Relaxed structures from a DFT study of gaseous CaCl2; name: calcium dichloride

They can include metastable forms and fragments. An ion may have rearranged or come apart. Learned potentials proposed many of the starting structures.

The neutral form of CaCl2 (1 Ca and 2 Cl atoms, singlet), relaxed in ωB97X-D3(BJ):
3
pbc="F F F"
Ca 0 0 0
Cl -1.226 1.346 1.647
Cl 1.225 -1.346 -1.647

The cation of CaCl2 (1 Ca and 2 Cl atoms, charge +1, doublet), relaxed in ωB97X-D3(BJ):
3
pbc="F F F"
Ca -1.205 -0.697 -0.179
Cl 0.027 1.109 0.996
Cl 1.178 -0.411 -0.817

The anion of CaCl2 (1 Ca and 2 Cl atoms, charge -1, doublet), relaxed in ωB97X-D3(BJ):
3
pbc="F F F"
Ca -0.691 -0.449 -0.147
Cl -0.745 1.415 1.565
Cl 1.437 -0.967 -1.418
